Relaxed surfaces of Gd2AgSi3 (Fddd)

Miller indices refer to the conventional cell with roughly a = 8.2 Å, b = 14.3 Å, c = 16.3 Å. A slab's termination, or an adsorbate's site, needn't be the most stable one. Unless it was free, the lattice is the bulk crystal's, which may come from another functional.

A (011) slab (8 Ag, 16 Gd and 24 Si atoms), relaxed in r2SCAN+rVV10:
48
Lattice="8.2206 0 0 0 10.881 0 0 0 24.4402" pbc="T T F"
Si 1.085 2.497 7.806
Si 7.136 7.937 7.806
Si 5.087 2.42 7.88
Si 3.134 7.86 7.88
Gd 7.205 0.423 8.201
Gd 1.016 5.863 8.201
Gd 3.062 0.429 8.256
Gd 5.159 5.87 8.256
Si 3.089 3.471 8.474
Si 5.132 8.912 8.474
Ag 7.199 3.492 8.557
Ag 1.021 8.932 8.557
Ag 3.077 5.042 10.389
Si 7.2 5.08 10.436
Si 1.02 10.52 10.436
Ag 5.144 10.483 10.389
Gd 5.17 2.774 10.921
Gd 3.051 8.214 10.921
Gd 1.007 2.739 10.95
Gd 7.213 8.18 10.95
Si 3.044 0.42 11.339
Si 7.23 0.472 11.3
Si 0.991 5.912 11.299
Si 5.177 5.861 11.339
Si 7.23 1.934 13.141
Si 3.044 1.986 13.102
Si 0.991 7.375 13.141
Si 5.177 7.427 13.102
Gd 3.051 5.073 13.519
Gd 7.213 5.108 13.49
Gd 1.007 10.548 13.49
Gd 5.17 10.514 13.519
Si 1.02 2.767 14.005
Si 7.2 8.208 14.005
Ag 5.144 2.805 14.051
Ag 3.077 8.245 14.051
Ag 1.021 4.355 15.883
Ag 7.199 9.795 15.883
Si 5.132 4.375 15.966
Si 3.089 9.816 15.966
Gd 3.062 1.977 16.184
Gd 7.205 1.984 16.239
Gd 1.015 7.424 16.239
Gd 5.159 7.418 16.184
Si 3.134 5.427 16.56
Si 7.136 5.35 16.634
Si 1.085 10.79 16.634
Si 5.087 10.867 16.56

A (131) slab (24 Ag, 48 Gd and 72 Si atoms), relaxed in r2SCAN+rVV10:
144
Lattice="13.6373 0 0 -4.9369 17.6799 0 0 0 27.3206" pbc="T T F"
Ag 2.938 7.172 7.895
Ag 0.47 16.012 7.895
Si 11.023 5.64 8.03
Gd -2.138 8.465 7.969
Si 8.554 14.48 8.03
Gd -4.607 17.304 7.969
Si 0.742 8.364 8.102
Si -1.726 17.204 8.102
Ag 9.267 3.924 8.241
Ag 6.799 12.764 8.241
Gd 0.26 5.362 8.757
Gd -2.209 14.202 8.757
Gd 8.308 0.847 8.902
Gd 5.839 9.687 8.902
Si 5.293 6.709 8.993
Si 2.824 15.549 8.993
Si 11.384 0.863 9.072
Si -0.257 2.281 9.142
Si 3.586 4.993 9.055
Si 8.916 9.703 9.072
Si -2.725 11.121 9.142
Si 1.118 13.833 9.055
Gd 2.805 2.157 9.596
Gd 8.415 6.67 9.609
Gd 0.336 10.997 9.596
Gd 5.946 15.51 9.609
Si 5.869 2.054 10.115
Si 7.708 3.529 10.118
Si 3.401 10.894 10.115
Si 5.239 12.369 10.118
Si 11.485 6.518 10.162
Si -0.225 7.913 10.188
Si 9.017 15.358 10.162
Si -2.693 16.753 10.188
Gd 10.889 3.45 10.677
Gd 2.799 8.011 10.718
Gd 8.421 12.29 10.677
Gd 0.331 16.851 10.718
Si 0.307 3.373 11.145
Ag 2.211 4.93 11.134
Si -2.161 12.213 11.145
Ag -0.258 13.77 11.134
Si 10.334 0.415 11.151
Ag 5.884 7.789 11.192
Si 7.865 9.255 11.151
Ag 3.415 16.629 11.192
Gd 13.305 0.427 11.643
Gd 5.3 4.777 11.6
Gd 10.837 9.267 11.643
Gd 2.831 13.617 11.6
Si 4.676 1.832 12.121
Si 8.295 4.727 12.074
Si 2.207 10.672 12.121
Si 5.826 13.567 12.074
Ag 2.762 0.352 12.194
Ag 10.215 6.198 12.182
Ag 0.293 9.192 12.194
Ag 7.747 15.038 12.182
Gd 7.728 1.725 12.619
Gd 5.259 10.565 12.619
Gd -0.298 6.12 12.671
Gd -2.766 14.96 12.671
Si 10.858 1.614 13.101
Si 12.69 3.075 13.106
Si 8.39 10.454 13.101
Si 10.221 11.915 13.106
Si 2.744 6.091 13.215
Si 4.637 7.462 13.234
Si 0.276 14.931 13.215
Si 2.169 16.302 13.234
Gd 2.17 3.033 13.656
Gd 7.741 7.379 13.664
Gd -0.299 11.873 13.656
Gd 5.273 16.219 13.664
Si 5.274 2.95 14.086
Si 7.167 4.321 14.106
Si 2.805 11.79 14.086
Si 4.698 13.161 14.106
Si 10.859 7.337 14.215
Si -0.947 8.798 14.219
Si 8.39 16.177 14.215
Si -3.416 17.638 14.219
Gd 10.209 4.292 14.65
Gd 7.74 13.132 14.65
Gd 2.183 8.687 14.701
Gd -0.285 17.527 14.701
Ag 9.618 1.22 15.126
Ag -0.304 4.214 15.139
Ag 7.149 10.06 15.126
Ag -2.773 13.054 15.139
Si 1.616 5.686 15.247
Si 5.235 8.58 15.199
Si -0.852 14.526 15.247
Si 2.767 17.42 15.199
Gd 12.712 1.146 15.678
Gd 4.611 5.635 15.72
Gd 10.243 9.986 15.678
Gd 2.142 14.475 15.72
Ag 4.027 2.623 16.128
Ag 1.559 11.463 16.128
Si 2.046 1.157 16.169
Ag 7.7 5.482 16.187
Si 9.604 7.039 16.175
Si -0.423 9.997 16.169
Ag 5.232 14.322 16.187
Si 7.135 15.879 16.175
Gd 7.112 2.402 16.603
Gd -0.979 6.962 16.644
Gd 4.643 11.242 16.603
Gd -3.447 15.802 16.644
Si 10.136 2.499 17.133
Si 7.667 11.339 17.133
Si 12.063 3.894 17.158
Si 2.203 6.883 17.202
Si 4.041 8.358 17.206
Si 9.594 12.734 17.158
Si -0.265 15.723 17.202
Si 1.573 17.198 17.206
Gd 1.496 3.742 17.712
Gd 7.106 8.255 17.725
Gd -0.972 12.582 17.712
Gd 4.638 17.095 17.725
Si 0.995 0.709 18.249
Si 10.168 8.131 18.178
Si -1.474 9.549 18.249
Si 7.699 16.971 18.178
Si 4.618 3.703 18.328
Si 6.324 5.419 18.266
Si 2.15 12.543 18.328
Si 3.856 14.259 18.266
Gd 4.072 0.725 18.419
Gd 1.603 9.565 18.419
Gd 9.651 5.05 18.564
Gd 7.183 13.89 18.564
Ag 0.644 6.488 19.079
Ag -1.825 15.328 19.079
Si 9.169 2.048 19.219
Si 6.7 10.888 19.219
Si -1.112 4.772 19.291
Si -3.58 13.612 19.291
Gd 12.049 1.948 19.352
Ag 6.973 3.24 19.426
Gd 9.581 10.788 19.352
Ag 4.504 12.08 19.426

A (011) slab (8 Ag, 16 Gd and 24 Si atoms), relaxed in r2SCAN+rVV10:
48
Lattice="8.2206 0 0 0 10.881 0 0 0 24.3636" pbc="T T F"
Si 3.087 0.3 7.724
Ag 7.199 0.282 7.718
Ag 1.022 5.723 7.718
Si 5.134 5.74 7.724
Gd 7.08 3.564 8.224
Gd 1.14 9.004 8.224
Gd 3.15 3.517 8.29
Gd 5.071 8.957 8.29
Si 1.101 1.223 8.534
Si 5.073 1.261 8.477
Si 3.148 6.702 8.477
Si 7.119 6.663 8.534
Si 5.087 2.633 10.428
Si 1.074 2.717 10.351
Si 3.133 8.073 10.428
Si 7.147 8.158 10.351
Gd 3.084 0.423 10.796
Gd 7.187 0.39 10.775
Gd 1.033 5.831 10.775
Gd 5.136 5.863 10.796
Si 3.082 3.518 11.27
Ag 7.195 3.495 11.279
Ag 1.026 8.935 11.279
Si 5.138 8.958 11.27
Ag 3.084 5.111 13.084
Si 7.193 5.087 13.093
Si 1.028 10.528 13.093
Ag 5.136 10.551 13.084
Gd 1.026 2.742 13.567
Gd 5.144 2.775 13.588
Gd 3.077 8.215 13.588
Gd 7.194 8.183 13.567
Si 7.244 0.532 13.935
Si 0.977 5.973 13.936
Si 3.036 0.448 14.013
Si 5.184 5.888 14.013
Si 3.009 1.942 15.83
Si 5.212 7.383 15.83
Si 7.258 1.904 15.887
Si 0.962 7.344 15.887
Gd 2.97 5.041 16.139
Gd 7.26 5.089 16.074
Gd 0.96 10.529 16.074
Gd 5.251 10.482 16.139
Si 1.024 2.865 16.639
Ag 5.132 2.882 16.646
Ag 3.089 8.324 16.646
Si 7.197 8.306 16.639

A (113) slab (24 Ag, 48 Gd and 72 Si atoms), relaxed in r2SCAN+rVV10:
144
Lattice="13.6373 0 0 2.516 16.2663 0 0 0 28.4043" pbc="T T F"
Gd 9.789 3.615 7.907
Gd 11.721 16.015 7.89
Si 12.923 3.206 8.025
Si 14.787 15.476 7.965
Si 13.759 7.349 8.109
Si 14.412 11.27 8.185
Si 11.545 1.375 8.405
Ag 12.158 5.528 8.536
Ag 13.394 13.501 8.531
Si 13.004 9.461 8.647
Gd 0.868 0.899 8.844
Gd 1.557 4.949 8.811
Gd 2.317 9.002 8.823
Gd 2.831 13.147 8.808
Si 4.267 0.448 9.019
Si 4.866 4.396 8.997
Si 5.505 8.599 9.046
Si 6.075 12.556 9.005
Si 3.496 2.586 9.53
Ag 4.092 6.64 9.594
Si 4.765 10.738 9.615
Ag 5.321 14.825 9.572
Gd 6.478 2.127 9.894
Si 10.089 5.754 9.876
Gd 7.103 6.2 9.94
Ag 10.893 9.778 9.873
Gd 7.695 10.293 9.895
Si 11.333 13.856 9.863
Gd 8.34 14.33 9.952
Ag 9.695 1.643 10.162
Si 9.555 7.893 10.702
Si 10.214 11.989 10.752
Si 10.859 15.983 10.793
Si 9.04 3.883 10.852
Gd 13.278 11.497 10.926
Gd 12.081 3.428 10.962
Gd 12.702 7.432 11.006
Gd 13.974 15.51 11.004
Ag 1.605 2.875 11.128
Ag 2.797 11.03 11.099
Si 2.199 6.939 11.17
Si 3.466 15.086 11.182
Si 0.262 0.967 11.843
Si 0.921 5.102 11.85
Si 1.557 9.081 11.89
Si 2.174 13.252 11.853
Gd 3.387 0.5 12.037
Gd 4.019 4.611 12.03
Gd 4.632 8.645 12.04
Gd 5.263 12.756 12.034
Si 7.15 4.157 12.222
Si 7.796 8.148 12.242
Si 8.399 12.291 12.212
Si 6.527 0.011 12.252
Si 6.501 6.304 12.872
Ag 7.13 10.378 12.938
Si 7.76 14.433 12.896
Ag 5.881 2.234 12.954
Gd 10.834 13.951 13.039
Gd 9.58 5.853 13.052
Gd 10.24 9.872 13.066
Si 12.027 1.251 13.225
Gd 8.959 1.754 13.157
Si 13.294 9.387 13.229
Si 12.705 5.399 13.264
Si 13.961 13.523 13.266
Ag 11.447 3.471 14.01
Ag 12.707 11.601 13.996
Si 13.408 15.653 14.05
Si 12.161 7.526 14.068
Gd 0.935 2.992 14.237
Gd 1.516 7.056 14.167
Gd 2.2 11.107 14.239
Gd 2.768 15.207 14.165
Si 3.928 2.521 14.338
Ag 4.642 6.576 14.395
Si 5.197 10.661 14.354
Ag 5.898 14.713 14.41
Si 3.384 4.649 15.141
Si 4.644 12.791 15.138
Si 2.795 0.66 15.176
Gd 7.128 8.294 15.249
Si 4.06 8.798 15.178
Gd 5.849 0.175 15.34
Gd 6.508 4.194 15.353
Gd 7.77 12.363 15.366
Si 9.588 3.744 15.533
Ag 10.207 7.814 15.452
Si 10.845 11.881 15.51
Ag 11.475 15.936 15.467
Si 8.293 1.899 16.163
Si 8.938 5.891 16.184
Si 9.562 10.036 16.154
Si 10.205 14.023 16.193
Gd 11.457 1.403 16.364
Gd 12.069 5.437 16.375
Gd 12.702 9.548 16.368
Gd 13.342 13.558 16.37
Si 0.894 0.967 16.513
Si 1.531 4.945 16.555
Si 2.189 9.081 16.562
Si 2.793 13.062 16.551
Si 13.89 3.108 17.235
Si 15.139 11.229 17.223
Ag 14.483 7.173 17.275
Ag 15.807 15.284 17.304
Gd 3.385 2.615 17.399
Gd 4.007 6.62 17.442
Gd 4.63 10.804 17.4
Gd 5.325 14.817 17.481
Si 7.048 6.165 17.554
Si 7.745 10.331 17.612
Si 6.533 2.155 17.703
Si 8.391 14.325 17.654
Ag 6.393 8.404 18.243
Ag 5.196 0.27 18.532
Gd 8.986 3.847 18.465
Si 6.001 4.293 18.531
Gd 9.611 7.921 18.512
Gd 10.265 11.984 18.453
Si 7.273 12.458 18.543
Gd 10.909 16.021 18.51
Ag 11.998 3.406 18.812
Ag 13.284 11.491 18.833
Si 13.839 15.576 18.788
Si 12.592 7.46 18.873
Si 10.585 1.447 19.359
Si 11.222 5.65 19.408
Si 11.826 9.6 19.386
Si 12.529 13.759 19.401
Gd 13.773 1.043 19.582
Gd 0.894 5.099 19.594
Gd 1.581 9.148 19.561
Gd 2.14 13.169 19.596
Si 3.085 0.588 19.756
Ag 3.93 4.52 19.868
Ag 5.211 12.812 19.873
Si 4.542 8.673 19.996
Si 4.196 15.044 20.225
Si 2.328 2.699 20.297
Si 3.164 6.841 20.38
Si 3.817 10.837 20.44
Gd 6.296 6.434 20.499
Gd 6.882 10.298 20.515

A (131) slab (24 Ag, 48 Gd and 72 Si atoms, net moment 0.6 μB), relaxed in r2SCAN+rVV10:
144
Lattice="13.6373 0 0 -4.9369 17.6799 0 0 0 28.4379" pbc="T T F"
Si 0.577 1.124 7.763
Si 7.445 17.534 7.796
Gd 3.473 1.348 8.337
Gd 6.682 14.844 8.395
Si 6.512 1.353 8.643
Si 6.494 10.933 8.713
Si -3.971 14.605 8.732
Si -2.137 16.135 8.721
Si 8.708 2.078 8.777
Si 4.843 9.312 8.797
Gd 11.525 2.714 9.222
Gd 0.931 15.935 9.341
Gd 3.289 6.989 9.376
Gd 9.206 11.747 9.361
Ag 5.564 17.587 9.48
Ag 0.972 2.7 9.641
Si 6.188 7.106 9.573
Ag 8.021 8.833 9.561
Ag -1.327 11.464 9.614
Si 0.61 13.003 9.63
Si 3.007 4.059 9.679
Si 4.051 15.599 9.665
Gd 5.884 4.061 10.252
Gd -2.157 8.43 10.406
Gd 3.413 12.883 10.36
Gd -4.602 17.24 10.354
Si 10.985 5.49 10.543
Ag 2.87 9.753 10.538
Ag 9.049 3.901 10.573
Si 0.807 8.254 10.584
Ag 6.539 12.662 10.61
Si 8.418 14.306 10.725
Ag 5.298 0.988 10.776
Si -1.553 17.143 10.75
Gd -2.134 14.166 11.194
Gd 0.286 5.332 11.268
Gd 8.343 0.881 11.421
Gd 5.897 9.753 11.518
Si 11.427 0.842 11.699
Si -0.339 2.281 11.697
Si 3.452 5.184 11.701
Si 5.25 6.717 11.694
Si 9.058 9.662 11.697
Si -2.723 11.103 11.707
Si 0.971 14.058 11.693
Si 2.81 15.552 11.675
Gd 8.391 6.673 12.023
Gd 5.914 15.503 12.117
Gd 2.765 2.2 12.225
Gd 0.36 11.022 12.153
Si 11.497 6.482 12.632
Si 7.758 3.628 12.688
Si -0.24 7.917 12.666
Si 3.418 10.95 12.716
Si 5.255 12.454 12.737
Si 9.061 15.344 12.708
Si -2.73 16.778 12.719
Si 5.933 2.148 12.793
Gd 10.844 3.469 13.219
Gd 2.793 7.958 13.19
Gd 8.436 12.291 13.232
Gd 0.371 16.765 13.242
Si 0.28 3.369 13.691
Ag 2.164 4.899 13.725
Si 7.872 9.282 13.717
Si -2.143 12.184 13.73
Ag -0.274 13.723 13.746
Si 10.317 0.449 13.758
Ag 5.969 7.756 13.787
Ag 3.48 16.613 13.791
Gd 13.303 0.447 14.177
Gd 10.851 9.273 14.17
Gd 5.29 4.759 14.261
Gd 2.805 13.613 14.268
Ag 10.175 6.273 14.647
Ag 2.791 0.307 14.713
Si 4.675 1.837 14.747
Si 8.276 4.757 14.68
Ag 0.292 9.163 14.692
Si 2.161 10.702 14.708
Si 5.784 13.604 14.721
Ag 7.687 15.13 14.651
Gd 7.749 1.737 15.218
Gd -0.353 6.121 15.196
Gd 5.22 10.595 15.206
Gd -2.774 14.928 15.248
Si 12.66 3.058 15.644
Si 2.748 6.108 15.719
Si 4.595 7.542 15.73
Si 8.401 10.432 15.701
Si 10.238 11.936 15.722
Si 10.834 1.578 15.75
Si 0.259 14.969 15.772
Si 2.159 16.404 15.806
Gd 2.191 3.006 16.213
Gd 7.742 7.383 16.321
Gd -0.341 11.864 16.285
Gd 5.265 16.213 16.415
Si 1.504 0.022 16.737
Si 5.294 2.925 16.741
Si 7.166 4.364 16.739
Si -0.952 8.828 16.745
Si 2.742 11.783 16.731
Si 4.598 13.224 16.741
Si 8.406 16.169 16.743
Si 10.845 7.334 16.763
Gd 7.759 13.133 16.92
Gd 10.249 4.325 17.017
Gd 2.153 8.72 17.244
Gd -0.267 17.554 17.17
Ag -0.343 4.218 17.662
Si 1.571 5.743 17.688
Si 5.237 8.58 17.713
Ag 7.117 10.224 17.828
Ag 9.543 1.305 17.865
Ag -2.852 13.133 17.9
Si -0.789 14.632 17.854
Si 2.67 17.396 17.895
Gd 2.175 14.456 18.032
Gd 4.621 5.646 18.084
Gd 10.243 10.003 18.078
Gd 12.709 1.145 18.186
Si 1.949 1.147 18.758
Ag 3.984 2.506 18.796
Si 9.604 7.287 18.773
Si -0.591 9.883 18.808
Ag 1.346 11.422 18.824
Ag 5.635 14.053 18.877
Si 7.468 15.78 18.865
Ag 8.092 5.299 18.958
Gd -0.913 6.951 19.097
Gd 4.45 11.139 19.077
Gd -3.27 15.897 19.062
Gd 7.068 2.492 19.216
Si 8.813 13.574 19.641
Si 9.885 3.129 19.661
Si 2.155 6.751 19.717
Si 3.989 8.281 19.705
Si 7.161 11.953 19.725
Si 12.081 3.853 19.795
Gd 6.974 8.042 20.043
Gd 1.483 3.858 20.101
Si 6.21 5.352 20.642
Si 4.378 4.082 20.675

A (100) slab (16 Ag, 32 Gd and 48 Si atoms), relaxed in r2SCAN+rVV10:
96
Lattice="10.8611 0 0 1.5199 10.7743 0 0 0 29.8302" pbc="T T F"
Ag 7.45 0.811 7.608
Si 1.286 1.906 7.589
Si 10.336 3.481 7.591
Ag 4.17 4.575 7.608
Si 2.567 6.481 7.607
Si 10.573 9.68 7.607
Si 7.313 7.132 7.688
Si 5.827 9.031 7.688
Gd 4.213 1.277 7.843
Gd 7.408 4.11 7.844
Gd 10.458 6.764 7.781
Gd 2.682 9.397 7.781
Gd 9.706 1.331 9.665
Si 6.6 1.835 9.719
Si 5.02 3.552 9.719
Gd 1.914 4.056 9.665
Gd 5.046 6.758 9.717
Si 1.873 7.162 9.727
Si 11.268 9 9.727
Gd 8.094 9.404 9.717
Ag 1.929 0.907 9.793
Ag 9.691 4.481 9.794
Si 8.118 6.368 9.764
Si 5.022 9.794 9.764
Si 7.341 0.948 11.788
Gd 4.318 1.389 11.803
Gd 7.303 3.998 11.803
Si 4.28 4.44 11.788
Ag 2.702 6.261 11.822
Gd 10.468 6.737 11.831
Si 7.359 7.224 11.791
Si 5.782 8.938 11.792
Gd 2.672 9.425 11.831
Ag 10.439 9.9 11.822
Si 1.111 1.784 11.876
Si 10.51 3.603 11.877
Si 6.533 1.778 13.847
Si 5.088 3.609 13.847
Si 1.905 0.926 13.893
Gd 9.727 1.379 13.889
Gd 1.894 4.008 13.888
Si 9.716 4.461 13.893
Ag 8.135 6.283 13.881
Gd 5.023 6.734 13.891
Si 1.952 7.237 13.913
Si 11.189 8.925 13.913
Gd 8.118 9.427 13.891
Ag 5.005 9.879 13.881
Ag 7.376 0.895 15.949
Gd 4.263 1.347 15.939
Si 1.192 1.849 15.917
Si 10.429 3.538 15.917
Gd 7.358 4.04 15.939
Ag 4.246 4.492 15.949
Si 2.665 6.314 15.937
Gd 10.487 6.766 15.942
Gd 2.654 9.396 15.942
Si 10.476 9.848 15.938
Si 7.293 7.165 15.983
Si 5.848 8.996 15.983
Ag 1.942 0.874 18.008
Gd 9.709 1.349 17.999
Si 6.599 1.837 18.039
Si 5.022 3.55 18.039
Gd 1.913 4.038 17.999
Ag 9.679 4.513 18.008
Si 8.101 6.335 18.043
Gd 5.078 6.776 18.027
Si 1.871 7.171 17.954
Si 11.27 8.99 17.954
Gd 8.063 9.385 18.027
Si 5.04 9.827 18.043
Ag 2.69 6.294 20.037
Ag 10.452 9.868 20.037
Si 7.359 0.981 20.066
Gd 4.287 1.37 20.113
Si 1.113 1.775 20.103
Si 10.508 3.613 20.103
Gd 7.335 4.017 20.113
Si 4.263 4.406 20.067
Si 7.361 7.222 20.111
Si 5.781 8.939 20.111
Gd 10.467 6.718 20.165
Gd 2.675 9.443 20.165
Gd 9.699 1.377 22.049
Gd 1.923 4.01 22.049
Gd 4.973 6.665 21.987
Gd 8.168 9.497 21.988
Si 6.554 1.743 22.143
Si 5.068 3.643 22.143
Si 1.808 1.094 22.223
Si 9.814 4.293 22.223
Ag 8.211 6.199 22.222
Si 2.045 7.293 22.24
Si 11.095 8.869 22.241
Ag 4.931 9.963 22.222

A (001) slab (16 Ag, 32 Gd and 48 Si atoms), relaxed in r2SCAN+rVV10 with the first 40 atoms held:
96
Lattice="8.2206 0 0 0 14.2599 0 0 0 31.7497" pbc="T T F"
Si 7.225 0.59 13.735
Si 3.051 2.923 13.746
Si 3.115 7.72 13.735
Si 7.161 10.053 13.746
Si 3.051 0.589 13.847
Si 1.027 4.091 13.798
Ag 5.137 4.141 13.803
Ag 1.027 6.501 13.79
Si 5.137 6.551 13.795
Si 7.161 7.719 13.847
Si 5.137 11.221 13.798
Ag 1.027 11.271 13.803
Ag 5.137 13.631 13.79
Si 1.027 13.681 13.795
Si 7.225 2.922 13.858
Si 3.115 10.052 13.858
Gd 1.027 1.749 15.8
Gd 5.141 1.748 15.843
Gd 1.031 8.878 15.843
Gd 5.137 8.879 15.8
Gd 3.083 5.32 15.896
Gd 7.19 5.321 15.853
Gd 3.079 12.451 15.853
Gd 7.194 12.45 15.896
Si 5.106 4.148 17.838
Si 1.059 6.481 17.849
Si 0.995 11.277 17.838
Si 5.17 13.611 17.849
Si 7.193 0.518 17.901
Ag 3.083 0.568 17.906
Ag 7.193 2.928 17.893
Si 3.083 2.979 17.898
Si 3.083 7.648 17.901
Ag 7.193 7.698 17.906
Ag 3.083 10.058 17.893
Si 7.193 10.109 17.898
Si 1.059 4.146 17.95
Si 5.106 6.479 17.961
Si 5.17 11.276 17.95
Si 0.995 13.609 17.961
Gd 7.195 5.333 8.027
Gd 3.085 12.463 8.027
Ag 7.193 0.576 9.595
Ag 3.081 2.944 9.586
Ag 3.082 7.706 9.595
Ag 7.191 10.074 9.586
Si 3.092 0.508 9.704
Si 7.186 3.014 9.695
Si 0.981 4.182 9.683
Si 5.185 6.474 9.693
Si 7.203 7.638 9.704
Si 3.076 10.144 9.695
Si 5.091 11.312 9.683
Si 1.074 13.604 9.693
Si 5.191 4.169 9.864
Si 0.974 6.482 9.889
Si 1.081 11.299 9.864
Si 5.085 13.612 9.889
Gd 5.137 1.766 11.712
Gd 3.083 5.32 11.704
Gd 1.026 8.896 11.712
Gd 7.194 12.45 11.704
Gd 1.027 1.764 11.773
Gd 7.191 5.32 11.784
Gd 5.138 8.894 11.773
Gd 3.08 12.45 11.784
Gd 3.074 5.3 19.909
Gd 7.208 5.298 19.948
Gd 3.098 12.428 19.948
Gd 7.184 12.43 19.909
Gd 1.03 1.762 19.963
Gd 5.138 1.754 19.977
Gd 1.028 8.884 19.977
Gd 5.14 8.892 19.963
Si 7.183 0.556 21.929
Si 3.072 7.686 21.929
Si 3.12 0.614 21.967
Si 3.081 2.931 21.97
Si 7.149 2.88 22.01
Ag 5.204 6.445 22
Si 1.032 6.549 22.038
Si 7.23 7.743 21.967
Si 3.038 10.01 22.01
Si 7.192 10.061 21.97
Ag 1.094 13.575 22
Si 5.142 13.679 22.038
Ag 0.969 4.148 22.127
Si 5.112 4.052 22.059
Si 1.002 11.182 22.059
Ag 5.08 11.278 22.127
Gd 5.134 1.71 23.836
Gd 1.024 8.84 23.836
Gd 1.002 1.659 23.892
Gd 3.098 5.403 23.9
Gd 5.113 8.789 23.892
Gd 7.208 12.533 23.9

A (113) slab (24 Ag, 48 Gd and 72 Si atoms), relaxed in r2SCAN+rVV10 with the first 56 atoms held:
144
Lattice="13.6373 0 0 2.516 16.2663 0 0 0 28.2283" pbc="T T F"
Si 3.349 6.818 11.823
Si 4.607 14.951 11.823
Si 2.736 2.678 11.865
Si 3.994 10.811 11.865
Gd 5.856 2.237 12.041
Gd 6.486 6.307 12.027
Gd 7.114 10.37 12.041
Gd 7.744 14.44 12.027
Si 8.993 1.725 12.244
Si 9.607 5.865 12.203
Si 10.251 9.859 12.244
Si 10.865 13.999 12.203
Ag 8.339 3.949 12.929
Si 8.967 8.011 12.874
Ag 9.597 12.082 12.929
Si 10.225 16.144 12.874
Gd 11.44 3.463 13.122
Gd 12.038 7.542 13.078
Gd 12.698 11.596 13.122
Gd 13.296 15.675 13.078
Si 0.868 2.965 13.24
Si 2.126 11.098 13.24
Si 1.549 7.096 13.287
Si 2.807 15.229 13.287
Si 13.357 1.098 14.047
Ag 13.918 5.179 14.014
Si 14.615 9.231 14.047
Ag 15.176 13.312 14.014
Gd 2.722 0.64 14.163
Gd 3.407 4.692 14.241
Gd 3.98 8.773 14.163
Gd 4.665 12.825 14.241
Ag 5.848 0.152 14.39
Si 6.409 4.233 14.358
Ag 7.106 8.285 14.39
Si 7.667 12.367 14.358
Si 5.838 6.369 15.117
Si 7.096 14.502 15.117
Si 5.261 2.367 15.165
Si 6.519 10.5 15.165
Gd 8.326 1.868 15.283
Gd 8.986 5.923 15.326
Gd 9.584 10.001 15.283
Gd 10.244 14.056 15.326
Ag 11.427 1.383 15.475
Si 12.057 5.454 15.53
Ag 12.685 9.516 15.475
Si 13.315 13.587 15.53
Si 10.773 3.606 16.16
Si 11.417 7.599 16.202
Si 12.031 11.739 16.16
Si 12.675 15.732 16.202
Gd 13.91 3.094 16.363
Gd 14.538 7.158 16.378
Gd 15.168 11.227 16.363
Gd 15.796 15.291 16.378
Gd 11.557 1.446 7.901
Gd 12.147 5.394 7.915
Gd 12.815 9.58 7.901
Gd 13.405 13.527 7.915
Si 1.128 0.945 7.983
Si 1.799 4.884 8.048
Si 2.386 9.078 7.983
Si 3.057 13.017 8.048
Si 13.967 3.102 8.338
Si 15.225 11.235 8.338
Ag 14.574 7.16 8.441
Ag 15.832 15.293 8.441
Gd 3.997 6.7 8.809
Gd 5.255 14.833 8.809
Gd 3.347 2.597 8.852
Gd 4.605 10.73 8.852
Si 6.708 2.162 9.013
Si 7.287 6.125 8.984
Si 7.966 10.295 9.013
Si 8.545 14.258 8.984
Si 5.949 4.303 9.54
Si 7.207 12.436 9.54
Ag 5.272 0.249 9.574
Ag 6.53 8.383 9.574
Gd 8.926 3.849 9.87
Gd 9.595 7.903 9.908
Gd 10.184 11.983 9.87
Gd 10.853 16.036 9.908
Si 12.681 7.442 10.031
Si 13.939 15.576 10.031
Ag 12.173 3.364 10.137
Ag 13.431 11.497 10.137
Si 10.782 1.453 10.754
Si 11.463 5.599 10.799
Si 12.04 9.586 10.754
Si 12.721 13.732 10.799
Gd 0.28 0.964 11.011
Gd 0.903 5.142 10.951
Gd 1.538 9.097 11.011
Gd 2.161 13.275 10.951
Ag 4.052 4.596 11.119
Ag 5.31 12.729 11.119
Si 3.414 0.522 11.186
Si 4.672 8.656 11.186
Si 3.372 2.667 16.516
Si 4.63 10.8 16.516
Si 4.004 6.638 16.556
Si 5.262 14.771 16.556
Si 2.715 4.806 17.222
Si 3.973 12.939 17.222
Ag 2.116 0.731 17.301
Ag 3.374 8.864 17.301
Gd 5.857 4.346 17.411
Gd 7.115 12.479 17.411
Gd 5.273 0.224 17.476
Gd 6.531 8.357 17.476
Si 9.594 7.875 17.642
Si 10.852 16.008 17.642
Si 8.996 3.885 17.666
Si 10.254 12.018 17.666
Si 8.425 6.016 18.428
Si 9.683 14.149 18.428
Gd 10.837 1.471 18.517
Ag 7.643 1.98 18.459
Gd 11.437 5.555 18.489
Gd 12.095 9.605 18.517
Ag 8.901 10.113 18.459
Gd 12.695 13.688 18.489
Si 13.775 1.021 18.789
Ag 0.816 5.096 18.791
Si 15.033 9.155 18.789
Ag 2.074 13.229 18.791
Si 13.026 3.158 19.341
Si 14.284 11.291 19.341
Si 13.697 7.35 19.391
Si 14.955 15.483 19.391
Gd 2.592 2.739 19.607
Gd 3.328 6.764 19.591
Gd 3.85 10.872 19.607
Gd 4.586 14.897 19.591
Si 5.531 2.283 19.724
Si 6.789 10.416 19.724
Ag 6.395 6.287 19.842
Ag 7.653 14.42 19.842
Si 4.157 0.458 20.201
Si 5.415 8.591 20.201
Si 4.801 4.395 20.28
Si 6.059 12.528 20.28
